Relaxed structures from a DFT study of the Si vacancy at the Si core of the basal 30° Shockley partial in SiC (P63mc)

They can include metastable forms and reference structures, such as a clean host or a free molecule. Learned potentials proposed many of the starting structures, and made any amorphous part.

The defect in the dipole's cell (C448Si447, charge +1, net moment 1 μB), relaxed in r2SCAN:
895
Lattice="19.1785 -20.1684 -0.681 18.2296 20.1684 0.7312 0 0 12.3107" pbc="T T T"
Si 11.869 0.265 0.048
Si 17.146 0.312 0.034
Si 20.824 -2.193 0.134
C 15.396 -0.33 0.089
C 17.267 -17.957 0.19
Si 20.835 -17.33 0.193
C 20.886 -15.44 0.248
C 20.902 -5.346 0.24
Si 19.108 -4.726 0.229
C 19.059 -2.831 0.16
C 24.484 -2.74 0.18
Si 15.493 -2.22 0.195
Si 26.276 -2.052 0.213
C 15.549 -15.437 0.291
Si 19.113 -14.807 0.261
C 19.14 -12.912 0.293
C 24.501 -12.921 0.312
Si 15.583 -12.29 0.331
Si 20.926 -12.286 0.292
C 15.591 -10.407 0.33
C 20.933 -10.394 0.302
Si 17.369 -9.772 0.305
Si 22.715 -9.755 0.321
C 17.362 -7.88 0.286
C 22.709 -7.851 0.313
Si 15.582 -7.263 0.302
Si 20.92 -7.238 0.282
C 15.564 -5.377 0.274
C 26.295 -5.274 0.344
Si 13.783 -4.758 0.314
Si 24.495 -4.66 0.27
C 13.744 -2.865 0.278
Si 10.251 -2.319 0.338
C 13.802 -12.911 0.374
C 10.257 -10.398 0.435
C 26.288 -10.395 0.378
Si 12.036 -9.78 0.383
Si 28.071 -9.762 0.443
C 12.034 -7.898 0.361
Si 10.254 -7.289 0.422
Si 26.289 -7.198 0.381
C 10.25 -5.417 0.424
C 27.275 0.757 0.36
C 28.069 -7.844 0.464
Si 8.48 -4.786 0.497
Si 29.888 -4.674 0.505
C 8.487 -2.908 0.535
C 29.925 -2.729 0.541
C 31.665 -5.332 0.578
Si 5 -2.221 0.648
Si 8.667 0.248 0.591
C 3.22 -2.844 0.661
Si 31.75 -2.184 0.66
C 5.072 -0.326 0.746
C 31.838 -0.283 0.798
Si 3.325 0.314 0.773
Si 35.423 0.323 0.828
C 3.424 2.205 0.871
Si 7.05 2.789 0.936
Si 30.164 0.447 1.003
C 8.846 2.116 0.988
C 30.196 2.28 1.048
Si 33.742 2.848 0.962
C 7.089 4.688 0.994
Si 5.303 5.342 0.962
Si 7.111 7.865 1.037
Si 10.697 5.298 1.12
Si 32.016 5.371 1.079
C 10.689 7.215 1.12
Si 28.46 2.983 1.185
C 28.478 4.822 1.182
C 26.704 7.295 1.244
Si 12.471 7.855 1.202
Si 28.484 7.899 1.183
C 12.463 9.758 1.21
Si 24.926 10.398 1.233
C 24.929 12.278 1.227
Si 12.469 12.93 1.236
C 12.496 4.685 1.257
C 23.17 4.762 1.336
Si 16.074 5.351 1.329
Si 26.699 5.424 1.26
C 16.051 7.248 1.282
C 21.38 7.269 1.314
Si 17.826 7.878 1.305
Si 23.15 7.898 1.291
C 17.817 9.767 1.291
C 23.149 9.776 1.27
Si 14.247 10.393 1.256
Si 19.596 10.4 1.293
C 14.25 12.298 1.273
C 19.604 12.294 1.299
Si 17.829 12.915 1.304
Si 23.16 12.908 1.271
C 17.854 14.806 1.332
C 23.175 14.791 1.3
Si 16.084 15.437 1.328
Si 21.412 15.431 1.334
C 14.34 2.19 1.424
C 19.703 2.219 1.435
C 24.956 2.273 1.353
Si 12.523 2.786 1.354
Si 17.914 2.839 1.431
Si 23.195 2.88 1.393
C 17.862 4.728 1.362
Si 21.394 5.38 1.35
C 16.133 17.334 1.388
Si 17.925 17.964 1.409
C 23.332 -0.29 1.536
Si 19.807 0.324 1.539
Si 25.038 0.388 1.467
C 18 19.86 1.49
C 18.061 -0.321 1.577
Si 14.452 0.298 1.602
C 19.928 -17.958 1.717
Si 18.167 -17.327 1.738
C 16.397 -2.847 1.734
C 21.742 -2.815 1.692
Si 18.153 -2.209 1.687
Si 23.511 -2.169 1.688
C 12.663 -0.353 1.696
C 18.212 -15.439 1.795
Si 16.445 -14.805 1.831
Si 21.792 -14.812 1.797
C 21.818 -12.912 1.828
Si 18.251 -12.289 1.838
Si 23.606 -12.288 1.848
C 18.26 -10.401 1.842
Si 20.039 -9.764 1.838
C 20.032 -7.868 1.823
Si 18.248 -7.252 1.817
C 18.228 -5.364 1.78
C 23.593 -5.314 1.807
Si 16.443 -4.74 1.794
Si 21.787 -4.71 1.771
C 27.217 -2.702 1.812
Si 12.829 -2.236 1.809
C 16.468 -12.915 1.861
Si 12.921 -12.279 1.925
C 12.927 -10.404 1.914
C 23.611 -10.389 1.865
Si 14.702 -9.774 1.872
Si 25.394 -9.752 1.907
C 14.695 -7.884 1.85
C 25.392 -7.835 1.909
Si 12.914 -7.27 1.888
Si 23.602 -7.217 1.852
C 12.895 -5.383 1.87
Si 11.114 -4.761 1.946
Si 27.194 -4.64 1.893
Si 9.364 -9.778 1.983
C 9.363 -7.903 1.967
Si 7.59 -7.278 2.026
Si 28.969 -7.212 2.017
C 7.599 -5.403 2.046
C 28.98 -5.292 2.023
C 11.068 -2.834 1.952
Si 5.84 -4.75 2.105
Si 32.58 -4.716 2.141
Si 7.666 -2.259 2.117
Si 29.036 -2.14 2.105
C 5.877 -2.856 2.161
C 32.624 -2.812 2.201
Si 2.35 -2.208 2.211
Si 34.429 -2.201 2.249
C 7.826 -0.367 2.195
C 2.417 -0.312 2.289
C 34.503 -0.303 2.348
Si 0.667 0.321 2.31
Si 6.026 0.288 2.275
Si 27.569 0.591 2.272
C 29.204 -0.261 2.4
Si 32.754 0.345 2.401
C 6.124 2.177 2.442
Si 4.343 2.822 2.427
C 32.838 2.226 2.498
C 4.393 4.716 2.486
Si 9.78 2.728 2.618
Si 31.098 2.883 2.601
C 9.79 4.648 2.623
C 31.12 4.756 2.631
Si 8 5.312 2.557
C 8.007 7.227 2.581
Si 9.792 7.853 2.648
C 27.606 2.369 2.731
Si 29.362 5.418 2.715
C 29.372 7.29 2.716
C 9.787 9.762 2.671
Si 11.569 10.397 2.738
Si 25.833 2.933 2.848
C 25.819 4.799 2.816
Si 13.393 5.33 2.798
C 13.374 7.233 2.757
C 24.039 7.285 2.83
Si 15.152 7.868 2.808
Si 25.813 7.905 2.788
C 15.142 9.763 2.802
C 20.485 9.773 2.832
C 25.815 9.776 2.766
Si 16.925 10.396 2.826
Si 22.261 10.404 2.813
C 11.569 12.309 2.76
C 16.93 12.294 2.838
C 22.268 12.291 2.813
Si 15.152 12.918 2.822
Si 20.496 12.915 2.838
C 15.175 14.813 2.849
C 11.606 2.136 2.896
C 22.342 2.236 2.948
C 15.189 4.714 2.868
C 20.521 4.74 2.901
Si 18.74 5.364 2.894
Si 24.044 5.404 2.858
C 18.718 7.257 2.852
Si 20.49 7.888 2.85
C 20.518 14.802 2.867
Si 18.751 15.436 2.881
C 18.795 17.331 2.937
C 26.049 -0.232 2.985
C 17.036 2.207 2.98
Si 15.237 2.824 2.952
Si 20.565 2.852 2.964
C 15.405 -0.335 3.134
C 20.697 -0.309 3.099
Si 17.15 0.311 3.092
Si 22.437 0.343 3.06
C 19.055 -2.832 3.239
Si 20.818 -2.196 3.213
C 17.265 -17.956 3.267
Si 20.836 -17.331 3.269
C 20.886 -15.44 3.326
Si 19.112 -14.807 3.339
C 15.565 -5.378 3.348
C 20.901 -5.349 3.318
Si 19.107 -4.727 3.308
Si 24.482 -4.68 3.35
C 13.744 -2.869 3.335
C 24.454 -2.776 3.26
Si 15.493 -2.223 3.26
Si 26.235 -2.106 3.277
Si 11.793 0.254 3.296
C 15.548 -15.436 3.37
C 19.139 -12.913 3.371
C 24.499 -12.918 3.389
Si 15.583 -12.29 3.409
Si 20.925 -12.286 3.369
C 15.592 -10.407 3.405
C 20.933 -10.394 3.379
Si 17.369 -9.772 3.382
Si 22.715 -9.757 3.397
C 12.034 -7.898 3.439
C 17.363 -7.88 3.362
C 22.709 -7.853 3.388
Si 15.583 -7.263 3.379
Si 20.92 -7.24 3.359
C 26.287 -5.289 3.421
Si 13.784 -4.76 3.387
C 13.803 -12.908 3.455
C 10.256 -10.395 3.515
C 26.288 -10.395 3.455
Si 12.037 -9.779 3.46
Si 28.071 -9.762 3.519
C 28.07 -7.844 3.538
Si 10.254 -7.291 3.491
Si 26.287 -7.204 3.458
C 10.249 -5.42 3.495
Si 8.477 -4.792 3.586
Si 29.894 -4.689 3.6
C 8.475 -2.918 3.646
Si 10.23 -2.318 3.599
C 31.671 -5.341 3.656
C 3.221 -2.843 3.732
C 29.929 -2.783 3.651
Si 5.001 -2.221 3.717
Si 31.743 -2.185 3.751
C 5.082 -0.326 3.789
Si 3.329 0.314 3.83
Si 8.594 0.263 3.841
C 31.832 -0.288 3.91
Si 35.417 0.324 3.907
C 3.426 2.204 3.945
Si 30.078 0.368 3.999
Si 7.036 2.805 4.021
Si 33.739 2.849 4.046
Si 5.299 5.347 4.041
C 8.811 2.14 4.084
C 30.194 2.244 4.122
C 7.081 4.698 4.073
Si 7.111 7.865 4.114
C 10.218 -0.507 4.161
Si 10.698 5.299 4.194
Si 32.016 5.376 4.166
C 10.689 7.215 4.196
Si 28.461 2.928 4.253
C 12.501 4.69 4.329
C 28.477 4.799 4.264
Si 26.704 5.42 4.337
C 26.706 7.295 4.321
Si 12.472 7.854 4.279
Si 28.483 7.904 4.265
C 12.464 9.757 4.286
C 23.149 9.778 4.348
Si 14.248 10.392 4.334
Si 24.926 10.4 4.312
C 24.93 12.28 4.304
Si 12.472 12.927 4.314
Si 23.16 12.909 4.347
C 24.992 2.268 4.407
Si 12.536 2.796 4.426
C 17.861 4.726 4.441
C 23.176 4.757 4.411
Si 16.073 5.349 4.407
Si 21.398 5.377 4.427
C 16.05 7.247 4.36
C 21.381 7.267 4.391
Si 17.825 7.878 4.383
Si 23.15 7.9 4.369
C 17.817 9.767 4.368
Si 19.596 10.401 4.371
C 14.252 12.295 4.351
C 19.603 12.294 4.376
Si 17.828 12.916 4.382
C 17.853 14.806 4.41
C 23.175 14.792 4.373
Si 16.083 15.439 4.404
Si 21.412 15.432 4.409
Si 25.11 0.379 4.504
C 14.357 2.191 4.496
C 19.698 2.217 4.517
Si 17.91 2.836 4.511
Si 23.214 2.872 4.461
C 16.13 17.336 4.461
Si 17.923 17.964 4.484
C 23.363 -0.283 4.594
Si 19.794 0.322 4.621
C 17.995 19.86 4.565
C 18.042 -0.32 4.66
Si 14.538 0.297 4.665
C 19.93 -17.959 4.794
Si 18.166 -17.329 4.817
Si 21.786 -4.713 4.849
C 16.386 -2.844 4.813
C 21.737 -2.816 4.77
Si 18.145 -2.209 4.766
Si 23.505 -2.168 4.761
C 12.849 -0.368 4.753
C 18.211 -15.44 4.874
Si 16.442 -14.807 4.911
Si 21.789 -14.808 4.875
C 16.466 -12.916 4.941
C 21.816 -12.91 4.906
Si 18.25 -12.29 4.916
Si 23.605 -12.289 4.927
C 18.258 -10.402 4.92
C 23.61 -10.39 4.943
Si 20.038 -9.766 4.916
C 14.706 -7.898 4.928
C 20.032 -7.869 4.901
Si 18.247 -7.252 4.895
Si 23.6 -7.225 4.931
C 12.929 -5.423 4.948
C 18.225 -5.364 4.859
C 23.587 -5.328 4.887
Si 16.438 -4.739 4.873
C 27.196 -2.724 4.885
Si 12.875 -2.263 4.883
Si 12.92 -12.283 5.006
C 12.927 -10.406 4.994
Si 14.706 -9.781 4.951
Si 25.394 -9.755 4.985
C 9.366 -7.897 5.047
C 25.391 -7.841 4.988
Si 12.93 -7.29 4.966
Si 11.155 -4.84 5.021
Si 27.189 -4.654 4.969
C 11.169 -3.01 5.022
Si 9.366 -9.777 5.063
Si 7.589 -7.28 5.106
Si 28.967 -7.222 5.096
C 7.591 -5.408 5.127
C 28.975 -5.314 5.105
Si 5.83 -4.756 5.183
Si 32.585 -4.724 5.218
C 5.844 -2.87 5.241
Si 7.603 -2.252 5.199
Si 29.017 -2.149 5.194
C 32.635 -2.825 5.277
Si 2.357 -2.208 5.287
Si 34.434 -2.203 5.326
C 7.614 -0.357 5.295
C 2.435 -0.312 5.364
C 34.516 -0.307 5.427
Si 0.674 0.319 5.386
Si 5.929 0.304 5.366
C 29.15 -0.265 5.502
Si 32.763 0.33 5.46
C 6.1 2.191 5.522
Si 4.333 2.834 5.507
C 32.839 2.216 5.576
C 4.387 4.724 5.564
Si 8.002 5.313 5.633
Si 9.799 2.741 5.686
Si 31.089 2.858 5.66
C 9.795 4.655 5.7
C 31.118 4.741 5.709
C 8.007 7.227 5.659
Si 9.792 7.851 5.725
C 9.787 9.76 5.748
C 27.585 2.371 5.802
Si 29.364 5.413 5.786
C 13.372 7.231 5.835
C 29.372 7.287 5.793
C 25.816 9.777 5.844
Si 11.569 10.394 5.815
C 11.57 12.304 5.837
C 10.244 -0.516 5.901
Si 25.83 2.932 5.917
C 15.187 4.713 5.949
C 25.817 4.798 5.893
Si 13.391 5.326 5.879
Si 24.045 5.404 5.934
C 18.72 7.256 5.929
C 24.039 7.285 5.906
Si 15.152 7.866 5.886
Si 20.491 7.886 5.928
Si 25.814 7.904 5.865
C 15.143 9.76 5.879
C 20.486 9.772 5.909
Si 16.925 10.394 5.904
Si 22.262 10.404 5.891
C 16.932 12.292 5.915
C 22.269 12.292 5.89
Si 15.154 12.915 5.9
Si 20.497 12.916 5.915
C 15.18 14.809 5.927
C 20.52 14.803 5.944
C 11.637 2.154 5.956
C 22.357 2.233 6.02
Si 15.234 2.823 6.033
Si 20.574 2.85 6.038
C 20.525 4.737 5.978
Si 18.742 5.362 5.971
Si 18.753 15.437 5.958
C 18.799 17.332 6.012
C 25.945 -0.281 6.051
Si 22.456 0.34 6.123
Si 27.585 0.552 6.146
C 17.034 2.206 6.063
C 15.398 -0.331 6.246
C 20.71 -0.309 6.172
Si 11.869 0.265 6.203
Si 17.147 0.312 6.192
C 17.263 -17.96 6.346
Si 20.834 -17.331 6.348
C 19.055 -2.832 6.316
C 24.433 -2.796 6.337
Si 20.819 -2.197 6.29
Si 26.205 -2.136 6.343
C 20.885 -15.44 6.404
Si 19.112 -14.808 6.417
C 19.14 -12.913 6.449
Si 20.925 -12.287 6.447
C 17.362 -7.881 6.442
Si 20.92 -7.241 6.438
C 15.564 -5.378 6.43
C 20.9 -5.35 6.396
Si 19.107 -4.728 6.385
Si 24.474 -4.692 6.427
C 13.744 -2.865 6.434
Si 15.494 -2.22 6.351
C 15.544 -15.444 6.451
C 13.797 -12.923 6.537
C 24.5 -12.922 6.467
Si 15.579 -12.295 6.49
C 15.589 -10.411 6.486
C 20.932 -10.395 6.458
C 26.287 -10.397 6.534
Si 12.035 -9.782 6.54
Si 17.367 -9.774 6.461
Si 22.714 -9.758 6.476
C 12.033 -7.9 6.517
C 22.709 -7.855 6.469
Si 15.582 -7.264 6.458
Si 26.286 -7.209 6.537
C 26.283 -5.296 6.501
Si 13.783 -4.758 6.47
Si 10.251 -2.319 6.494
C 10.257 -10.404 6.595
Si 28.071 -9.766 6.597
C 28.068 -7.852 6.617
Si 10.254 -7.29 6.578
C 10.25 -5.418 6.58
C 31.676 -5.353 6.733
Si 8.48 -4.787 6.653
Si 29.899 -4.706 6.672
C 8.487 -2.908 6.691
C 29.943 -2.807 6.719
Si 8.667 0.248 6.746
C 3.22 -2.844 6.816
Si 4.999 -2.221 6.803
Si 31.757 -2.201 6.822
C 5.072 -0.326 6.901
Si 3.324 0.314 6.928
C 31.874 -0.306 6.98
Si 35.421 0.32 6.981
C 3.423 2.204 7.025
Si 30.138 0.332 7.065
C 8.846 2.116 7.143
Si 7.05 2.789 7.091
Si 33.733 2.839 7.123
C 7.089 4.688 7.149
Si 5.302 5.341 7.118
C 30.191 2.222 7.2
Si 32.005 5.353 7.248
Si 7.111 7.864 7.192
Si 28.471 2.958 7.327
C 28.481 4.81 7.343
Si 10.696 5.298 7.275
C 10.688 7.215 7.275
Si 28.484 7.89 7.347
C 12.496 4.685 7.413
Si 26.703 5.417 7.412
C 16.051 7.247 7.437
C 26.705 7.291 7.398
Si 12.471 7.853 7.357
Si 23.151 7.898 7.447
C 12.464 9.755 7.364
C 17.818 9.766 7.446
C 23.149 9.776 7.426
Si 14.249 10.389 7.411
Si 19.596 10.4 7.448
Si 24.926 10.397 7.391
C 14.255 12.291 7.429
C 24.929 12.278 7.383
Si 12.475 12.919 7.39
Si 23.16 12.908 7.427
C 24.996 2.255 7.486
Si 12.523 2.786 7.509
Si 23.22 2.869 7.539
C 17.864 4.727 7.517
C 23.179 4.754 7.488
Si 16.075 5.35 7.484
Si 21.4 5.375 7.505
C 21.382 7.266 7.469
Si 17.826 7.877 7.46
C 19.605 12.293 7.453
Si 17.83 12.914 7.459
C 17.856 14.804 7.486
C 23.175 14.791 7.455
Si 16.087 15.435 7.481
Si 21.412 15.431 7.489
C 16.137 17.332 7.536
Si 25.07 0.358 7.599
C 14.339 2.189 7.58
C 19.707 2.217 7.592
Si 17.916 2.838 7.587
Si 17.927 17.963 7.56
C 18 19.859 7.641
C 18.066 -0.32 7.737
C 23.346 -0.294 7.69
Si 19.814 0.323 7.7
Si 18.154 -2.209 7.845
Si 23.502 -2.178 7.843
Si 14.453 0.298 7.758
C 19.929 -17.959 7.872
Si 18.166 -17.329 7.892
C 18.229 -5.364 7.937
Si 21.784 -4.714 7.929
C 16.398 -2.847 7.89
C 21.734 -2.819 7.851
C 12.664 -0.353 7.851
C 18.213 -15.441 7.95
Si 16.445 -14.809 7.986
Si 21.792 -14.812 7.952
C 16.469 -12.918 8.017
C 21.818 -12.913 7.984
Si 18.251 -12.29 7.993
Si 23.606 -12.289 8.004
C 18.259 -10.402 7.998
C 23.61 -10.389 8.022
Si 14.699 -9.779 8.028
Si 20.039 -9.765 7.994
C 14.693 -7.887 8.006
C 20.033 -7.868 7.98
Si 12.913 -7.271 8.043
Si 18.249 -7.252 7.973
Si 23.6 -7.224 8.012
C 12.895 -5.384 8.026
C 23.586 -5.328 7.971
Si 16.443 -4.74 7.95
Si 27.191 -4.655 8.043
C 27.207 -2.722 7.956
Si 12.83 -2.236 7.965
Si 12.915 -12.292 8.085
C 12.923 -10.413 8.07
Si 9.364 -9.781 8.139
Si 25.395 -9.754 8.065
C 9.363 -7.905 8.123
C 25.392 -7.838 8.07
Si 11.115 -4.761 8.102
C 11.068 -2.834 8.108
Si 7.59 -7.279 8.181
Si 28.967 -7.229 8.172
C 7.599 -5.403 8.202
C 28.977 -5.323 8.18
Si 5.84 -4.75 8.26
Si 32.592 -4.735 8.292
C 5.876 -2.856 8.317
C 32.651 -2.84 8.349
Si 7.666 -2.26 8.272
Si 29.049 -2.186 8.251
C 7.826 -0.367 8.35
Si 2.35 -2.208 8.365
Si 34.445 -2.208 8.402
C 2.418 -0.313 8.444
Si 6.025 0.288 8.43
C 34.526 -0.313 8.507
Si 0.667 0.319 8.464
Si 32.772 0.315 8.539
Si 27.634 0.532 8.505
C 29.263 -0.328 8.609
C 6.124 2.177 8.597
Si 4.343 2.822 8.582
C 4.393 4.716 8.641
C 32.836 2.2 8.661
Si 8 5.312 8.712
C 8.006 7.226 8.736
Si 9.78 2.728 8.774
Si 31.072 2.805 8.755
C 9.79 4.648 8.779
C 31.107 4.703 8.804
Si 9.791 7.851 8.803
C 9.786 9.759 8.827
C 27.612 2.339 8.891
Si 29.351 5.369 8.889
C 13.374 7.232 8.912
C 29.367 7.258 8.884
Si 25.816 7.896 8.945
C 25.815 9.77 8.923
Si 11.57 10.391 8.893
C 11.571 12.301 8.915
Si 25.848 2.918 8.995
C 15.189 4.714 9.023
C 25.825 4.786 8.967
Si 13.393 5.33 8.954
Si 18.743 5.362 9.049
Si 24.05 5.397 9.011
C 18.72 7.256 9.007
C 24.042 7.28 8.985
Si 15.153 7.866 8.964
Si 20.491 7.886 9.005
C 15.144 9.759 8.957
C 20.485 9.771 8.987
Si 16.926 10.393 8.982
Si 22.261 10.402 8.969
C 16.935 12.29 8.993
C 22.268 12.29 8.968
Si 15.158 12.91 8.977
Si 20.497 12.915 8.993
C 15.185 14.803 9.004
C 20.518 14.802 9.022
Si 18.752 15.435 9.036
C 26.057 -0.241 9.149
C 11.606 2.136 9.052
C 17.037 2.206 9.135
C 22.36 2.233 9.099
Si 15.238 2.824 9.107
Si 20.576 2.849 9.117
C 20.526 4.737 9.056
C 18.796 17.33 9.091
Si 17.151 0.311 9.248
Si 22.468 0.341 9.22
C 15.406 -0.335 9.289
C 20.718 -0.307 9.262
C 17.268 -17.96 9.422
Si 20.836 -17.331 9.424
C 19.058 -2.831 9.398
C 24.457 -2.778 9.413
Si 15.494 -2.223 9.416
Si 20.823 -2.195 9.373
Si 26.237 -2.102 9.417
C 15.549 -15.441 9.524
C 20.887 -15.441 9.481
Si 19.114 -14.808 9.493
C 19.14 -12.913 9.526
C 24.499 -12.919 9.545
Si 20.926 -12.286 9.524
C 20.933 -10.394 9.535
Si 17.368 -9.773 9.537
C 17.362 -7.881 9.518
C 22.71 -7.852 9.55
Si 15.582 -7.264 9.534
Si 20.92 -7.239 9.517
C 15.565 -5.379 9.504
C 20.902 -5.347 9.478
Si 13.784 -4.76 9.542
Si 19.108 -4.726 9.465
Si 24.483 -4.678 9.505
C 13.745 -2.869 9.49
Si 11.792 0.254 9.451
C 13.803 -12.919 9.608
Si 15.583 -12.293 9.563
C 15.59 -10.41 9.56
C 26.288 -10.397 9.613
Si 12.034 -9.782 9.615
Si 22.715 -9.756 9.555
C 12.033 -7.9 9.594
Si 10.253 -7.291 9.646
Si 26.289 -7.201 9.618
C 26.291 -5.279 9.584
C 10.255 -10.402 9.67
Si 28.071 -9.765 9.676
C 28.069 -7.849 9.697
C 10.249 -5.42 9.65
Si 8.477 -4.792 9.741
Si 29.907 -4.726 9.745
C 31.684 -5.359 9.811
C 8.475 -2.919 9.801
C 29.974 -2.84 9.773
Si 10.23 -2.318 9.754
C 3.221 -2.844 9.888
Si 5.001 -2.221 9.872
Si 31.786 -2.222 9.892
C 5.082 -0.326 9.945
Si 3.329 0.313 9.985
Si 8.594 0.263 9.996
C 31.896 -0.336 10.069
Si 35.426 0.319 10.061
C 3.426 2.203 10.1
Si 30.126 0.195 10.19
C 8.811 2.14 10.239
Si 7.035 2.805 10.176
Si 33.741 2.843 10.194
C 7.081 4.698 10.228
Si 5.299 5.346 10.196
C 10.218 -0.507 10.316
C 30.172 2.125 10.335
Si 10.698 5.298 10.349
Si 32.014 5.361 10.316
Si 7.11 7.864 10.27
C 10.689 7.215 10.351
Si 12.472 7.853 10.435
Si 28.482 7.894 10.421
C 12.465 9.756 10.443
Si 28.432 2.798 10.465
C 12.501 4.689 10.484
C 28.462 4.711 10.457
Si 26.705 5.39 10.497
C 16.05 7.246 10.516
C 21.382 7.266 10.547
C 26.709 7.274 10.478
Si 17.826 7.876 10.538
Si 23.152 7.896 10.524
C 17.817 9.766 10.524
C 23.149 9.775 10.504
Si 14.25 10.387 10.489
Si 19.596 10.399 10.526
Si 24.926 10.397 10.466
C 14.257 12.288 10.506
C 19.604 12.293 10.532
C 24.93 12.279 10.459
Si 12.479 12.915 10.468
Si 17.83 12.914 10.537
Si 23.16 12.909 10.502
C 23.175 14.792 10.528
C 25.003 2.28 10.563
Si 12.536 2.796 10.581
Si 23.221 2.872 10.615
C 17.862 4.726 10.595
C 23.179 4.756 10.566
Si 16.073 5.349 10.562
Si 21.4 5.376 10.583
C 17.856 14.804 10.566
Si 16.086 15.434 10.56
Si 21.412 15.431 10.564
C 16.136 17.331 10.619
Si 17.927 17.962 10.641
Si 25.173 0.407 10.681
C 14.356 2.191 10.651
C 19.702 2.217 10.668
Si 17.912 2.836 10.665
C 18.002 19.858 10.723
C 18.045 -0.319 10.814
C 23.415 -0.273 10.771
Si 14.537 0.297 10.82
Si 19.8 0.323 10.776
C 19.932 -17.96 10.95
C 21.752 -2.808 10.929
Si 18.146 -2.207 10.922
Si 23.527 -2.156 10.919
C 12.848 -0.368 10.908
Si 18.169 -17.329 10.97
C 18.214 -15.44 11.028
Si 21.789 -14.808 11.03
C 18.225 -5.363 11.015
C 23.594 -5.314 11.049
Si 16.438 -4.738 11.028
Si 21.792 -4.706 11.007
C 16.387 -2.843 10.968
C 27.23 -2.654 11.033
Si 12.875 -2.263 11.038
Si 16.446 -14.806 11.062
C 16.469 -12.915 11.094
C 21.817 -12.91 11.062
Si 18.251 -12.289 11.07
Si 23.606 -12.289 11.083
C 12.926 -10.407 11.146
C 18.259 -10.401 11.075
C 23.611 -10.389 11.1
Si 14.705 -9.782 11.105
Si 20.039 -9.765 11.071
Si 25.395 -9.752 11.142
C 14.705 -7.899 11.083
C 20.031 -7.868 11.057
C 25.392 -7.835 11.146
Si 12.93 -7.29 11.12
Si 18.246 -7.251 11.051
Si 23.602 -7.216 11.091
C 12.928 -5.423 11.103
Si 27.204 -4.631 11.124
Si 12.92 -12.284 11.155
Si 9.365 -9.776 11.216
C 9.365 -7.896 11.201
Si 11.155 -4.84 11.176
C 11.168 -3.01 11.177
Si 29.084 -2.125 11.246
Si 7.589 -7.28 11.26
Si 28.966 -7.222 11.253
C 7.591 -5.407 11.282
C 28.978 -5.308 11.258
Si 5.83 -4.756 11.338
Si 32.59 -4.73 11.376
C 5.844 -2.87 11.396
C 32.643 -2.833 11.441
Si 7.603 -2.252 11.354
Si 2.357 -2.208 11.444
C 7.614 -0.357 11.45
Si 34.441 -2.206 11.484
C 2.437 -0.312 11.521
Si 0.676 0.318 11.543
Si 5.929 0.304 11.521
C 34.527 -0.309 11.589
Si 32.785 0.332 11.603
C 6.1 2.19 11.678
C 32.847 2.216 11.729
Si 4.333 2.834 11.662
C 4.387 4.724 11.719
Si 9.799 2.741 11.841
Si 31.098 2.851 11.806
Si 8.002 5.313 11.789
C 8.007 7.227 11.814
C 9.795 4.655 11.855
C 31.12 4.734 11.858
Si 29.363 5.399 11.938
C 29.373 7.277 11.945
Si 9.792 7.852 11.881
C 9.787 9.761 11.905
Si 13.391 5.327 12.035
C 13.372 7.231 11.991
Si 15.152 7.866 12.042
Si 25.816 7.899 12.018
C 15.143 9.76 12.036
C 25.816 9.773 11.997
Si 11.569 10.394 11.971
Si 22.262 10.403 12.046
C 11.57 12.306 11.994
C 22.269 12.292 12.046
C 10.244 -0.516 12.056
C 11.637 2.155 12.111
C 27.528 2.168 12.091
Si 25.806 2.916 12.102
C 15.187 4.714 12.104
C 20.524 4.739 12.133
C 25.821 4.782 12.057
Si 18.741 5.363 12.126
Si 24.044 5.398 12.092
C 18.719 7.257 12.084
C 24.041 7.28 12.063
Si 20.491 7.887 12.082
C 20.485 9.772 12.064
Si 16.925 10.394 12.06
C 16.933 12.291 12.071
Si 15.156 12.913 12.055
Si 20.497 12.916 12.071
C 15.182 14.805 12.084
C 20.52 14.803 12.1
Si 18.753 15.436 12.114
C 17.034 2.207 12.216
C 22.356 2.237 12.174
Si 15.233 2.823 12.188
Si 20.572 2.851 12.192
C 18.799 17.332 12.171
C 20.714 -0.306 12.325
C 26.11 -0.125 12.269
Si 22.462 0.345 12.277
